Relaxed crystal structures

Ti4SeS (P4mm), relaxed in r2SCAN+rVV10:
{"group": "P4mm", "cell": {"a": 3.335, "c": 9.507}, "sites": [["S", "1a", 0, 0, 0.127], ["Ti", "1b", 0.5, 0.5, 0.2092], ["Ti", "1a", 0, 0, 0.3908], ["Ti", "1b", 0.5, 0.5, 0.5553], ["Ti", "1a", 0, 0, 0.7297], ["Se", "1b", 0.5, 0.5, 0.8398]]}

Nb4SeS (P4mm), relaxed in r2SCAN+rVV10:
{"group": "P4mm", "cell": {"a": 3.363, "c": 9.57}, "sites": [["S", "1a", 0, 0, 0.127], ["Nb", "1b", 0.5, 0.5, 0.2196], ["Nb", "1a", 0, 0, 0.4013], ["Nb", "1b", 0.5, 0.5, 0.5604], ["Nb", "1a", 0, 0, 0.7347], ["Se", "1b", 0.5, 0.5, 0.8579]]}

Nb17Se3S4 (P4mm), relaxed in r2SCAN+rVV10:
{"group": "P4mm", "cell": {"a": 6.677, "c": 9.661}, "sites": [["S", "4d", 0.2468, 0.2468, 0.122], ["Nb", "1a", 0, 0, 0.2227], ["Nb", "2c", 0.5, 0, 0.2213], ["Nb", "1b", 0.5, 0.5, 0.2237], ["Nb", "4d", 0.2514, 0.2514, 0.3995], ["Nb", "1a", 0, 0, 0.5572], ["Nb", "2c", 0.5, 0, 0.558], ["Nb", "1b", 0.5, 0.5, 0.5627], ["Nb", "4d", 0.2467, 0.2467, 0.7335], ["Nb", "1a", 0, 0, 0.8903], ["Se", "2c", 0.5, 0, 0.8577], ["Se", "1b", 0.5, 0.5, 0.8574]]}

Nb22Se5S6 (C2/m), relaxed in r2SCAN+rVV10:
{"group": "C2/m", "cell": {"a": 37.337, "b": 3.36, "c": 9.423, "beta": 96.31}, "sites": [["Se", "2a", 0, 0, 0], ["Nb", "4i", 0.9989, 0, 0.3136], ["Nb", "4i", 0.9094, 0, 0.3088], ["Nb", "4i", 0.818, 0, 0.2743], ["Nb", "4i", 0.7251, 0, 0.2296], ["Nb", "4i", 0.6354, 0, 0.184], ["Nb", "4i", 0.548, 0, 0.1508], ["Nb", "4i", 0.456, 0, 0.5013], ["Nb", "4i", 0.3644, 0, 0.4706], ["Nb", "4i", 0.2724, 0, 0.43], ["Nb", "4i", 0.1809, 0, 0.39], ["Nb", "4i", 0.0897, 0, 0.3496], ["S", "4i", 0.4519, 0, 0.2227], ["Se", "4i", 0.363, 0, 0.1696], ["Se", "4i", 0.2724, 0, 0.1341], ["S", "4i", 0.181, 0, 0.111], ["S", "4i", 0.0913, 0, 0.0691]]}

Nb22Se5S6 (C2/m), relaxed in r2SCAN:
{"group": "C2/m", "cell": {"a": 37.422, "b": 3.367, "c": 9.57, "beta": 96.52}, "sites": [["Se", "2a", 0, 0, 0], ["Nb", "4i", 0.9987, 0, 0.3154], ["Nb", "4i", 0.9093, 0, 0.3123], ["Nb", "4i", 0.8178, 0, 0.2771], ["Nb", "4i", 0.7249, 0, 0.2345], ["Nb", "4i", 0.6351, 0, 0.1898], ["Nb", "4i", 0.5475, 0, 0.154], ["Nb", "4i", 0.456, 0, 0.5018], ["Nb", "4i", 0.3645, 0, 0.4707], ["Nb", "4i", 0.2723, 0, 0.4309], ["Nb", "4i", 0.1808, 0, 0.3923], ["Nb", "4i", 0.0895, 0, 0.3514], ["S", "4i", 0.4516, 0, 0.2273], ["Se", "4i", 0.3628, 0, 0.1737], ["Se", "4i", 0.2719, 0, 0.1385], ["S", "4i", 0.1806, 0, 0.1167], ["S", "4i", 0.0911, 0, 0.0753]]}

Ta5SeS (I4mm), relaxed in r2SCAN+rVV10:
{"group": "I4mm", "cell": {"a": 3.324, "c": 22.55}, "sites": [["S", "2a", 0, 0, 0.0569], ["Ta", "2a", 0, 0, 0.5995], ["Ta", "2a", 0, 0, 0.1752], ["Ta", "2a", 0, 0, 0.7463], ["Ta", "2a", 0, 0, 0.3176], ["Ta", "2a", 0, 0, 0.8911], ["Se", "2a", 0, 0, 0.4453]]}

Ta43Se7S10 (C2/m), relaxed in r2SCAN+rVV10:
{"group": "C2/m", "cell": {"a": 22.527, "b": 3.318, "c": 29.692, "beta": 107.81}, "sites": [["Se", "2a", 0, 0, 0], ["Ta", "2c", 0, 0, 0.5], ["Ta", "4i", 0.7293, 0, 0.0325], ["Ta", "4i", 0.7958, 0, 0.1492], ["Ta", "4i", 0.8639, 0, 0.2662], ["Ta", "4i", 0.932, 0, 0.3831], ["Ta", "4i", 0.3296, 0, 0.0821], ["Ta", "4i", 0.397, 0, 0.1998], ["Ta", "4i", 0.4652, 0, 0.3169], ["Ta", "4i", 0.5336, 0, 0.4339], ["Ta", "4i", 0.601, 0, 0.5508], ["Ta", "4i", 0.669, 0, 0.6671], ["Ta", "4i", 0.7366, 0, 0.7841], ["Ta", "4i", 0.8049, 0, 0.9011], ["Ta", "4i", 0.8756, 0, 0.0173], ["Ta", "4i", 0.934, 0, 0.1346], ["Ta", "4i", 0.0009, 0, 0.2511], ["Ta", "4i", 0.0694, 0, 0.368], ["Ta", "4i", 0.1383, 0, 0.4857], ["Ta", "4i", 0.2069, 0, 0.6001], ["Ta", "4i", 0.2733, 0, 0.7155], ["Ta", "4i", 0.3419, 0, 0.8321], ["Ta", "4i", 0.4085, 0, 0.9466], ["S", "4i", 0.4431, 0, 0.074], ["Se", "4i", 0.5185, 0, 0.1869], ["Se", "4i", 0.5859, 0, 0.3033], ["Se", "4i", 0.6541, 0, 0.4204], ["S", "4i", 0.7133, 0, 0.5368], ["S", "4i", 0.7802, 0, 0.6527], ["S", "4i", 0.847, 0, 0.7689], ["S", "4i", 0.9156, 0, 0.8846]]}

Ta32Se5S8 (C2/m), relaxed in r2SCAN+rVV10:
{"group": "C2/m", "cell": {"a": 22.528, "b": 3.321, "c": 21.999, "beta": 106.27}, "sites": [["Se", "2a", 0, 0, 0], ["Ta", "4i", 0.3385, 0, 0.1091], ["Ta", "4i", 0.4043, 0, 0.2654], ["Ta", "4i", 0.4682, 0, 0.4216], ["Ta", "4i", 0.7359, 0, 0.0443], ["Ta", "4i", 0.8047, 0, 0.1991], ["Ta", "4i", 0.8695, 0, 0.3557], ["Ta", "4i", 0.9336, 0, 0.512], ["Ta", "4i", 0.9969, 0, 0.6679], ["Ta", "4i", 0.0615, 0, 0.8249], ["Ta", "4i", 0.1257, 0, 0.9824], ["Ta", "4i", 0.202, 0, 0.136], ["Ta", "4i", 0.269, 0, 0.2919], ["Ta", "4i", 0.3332, 0, 0.4493], ["Ta", "4i", 0.3938, 0, 0.603], ["Ta", "4i", 0.4561, 0, 0.7573], ["Ta", "4i", 0.5207, 0, 0.9092], ["S", "4i", 0.6283, 0, 0.0686], ["Se", "4i", 0.6855, 0, 0.2229], ["Se", "4i", 0.7504, 0, 0.3784], ["S", "4i", 0.8212, 0, 0.5313], ["S", "4i", 0.8844, 0, 0.6857], ["S", "4i", 0.9475, 0, 0.8402]]}

Ta8Se7S7 (R3), relaxed in r2SCAN+rVV10:
{"group": "R3", "cell": {"a": 8.977, "c": 18.371}, "sites": [["Ta", "3a", 0, 0, 0], ["Ta", "3a", 0, 0, 0.1704], ["Ta", "9b", 0.1475, 0.4333, 0.1674], ["Ta", "9b", 0.8527, 0.5657, 0.1717], ["S", "3a", 0, 0, 0.4169], ["S", "9b", 0.4779, 0.0975, 0.0883], ["S", "9b", 0.193, 0.2368, 0.0864], ["Se", "3a", 0, 0, 0.5942], ["Se", "9b", 0.4591, 0.0758, 0.2637], ["Se", "9b", 0.192, 0.2394, 0.2605]]}

Ta32Se5S8 (Imm2), relaxed in r2SCAN+rVV10:
{"group": "Imm2", "cell": {"a": 49.002, "b": 3.353, "c": 9.745}, "sites": [["Se", "2a", 0, 0, 0.884], ["Ta", "2a", 0, 0, 0.2576], ["Ta", "2a", 0, 0, 0.589], ["Se", "4c", 0.0683, 0, 0.8817], ["Ta", "4c", 0.068, 0, 0.2537], ["Ta", "4c", 0.0679, 0, 0.5873], ["S", "4c", 0.1362, 0, 0.8593], ["Ta", "4c", 0.1345, 0, 0.2449], ["Ta", "4c", 0.135, 0, 0.5828], ["Se", "4c", 0.2067, 0, 0.868], ["Ta", "4c", 0.1993, 0, 0.254], ["Ta", "4c", 0.2022, 0, 0.5747], ["S", "4c", 0.4663, 0, 0.6581], ["Ta", "4c", 0.4661, 0, 0.9304], ["Ta", "4c", 0.466, 0, 0.2572], ["S", "4c", 0.3989, 0, 0.6483], ["Ta", "4c", 0.3988, 0, 0.9245], ["Ta", "4c", 0.3973, 0, 0.2567], ["S", "4c", 0.3312, 0, 0.6397], ["Ta", "4c", 0.3323, 0, 0.9205], ["Ta", "4c", 0.3313, 0, 0.2524], ["Ta", "4c", 0.2725, 0, 0.5665], ["Ta", "4c", 0.2651, 0, 0.9076], ["Ta", "4c", 0.263, 0, 0.2234]]}
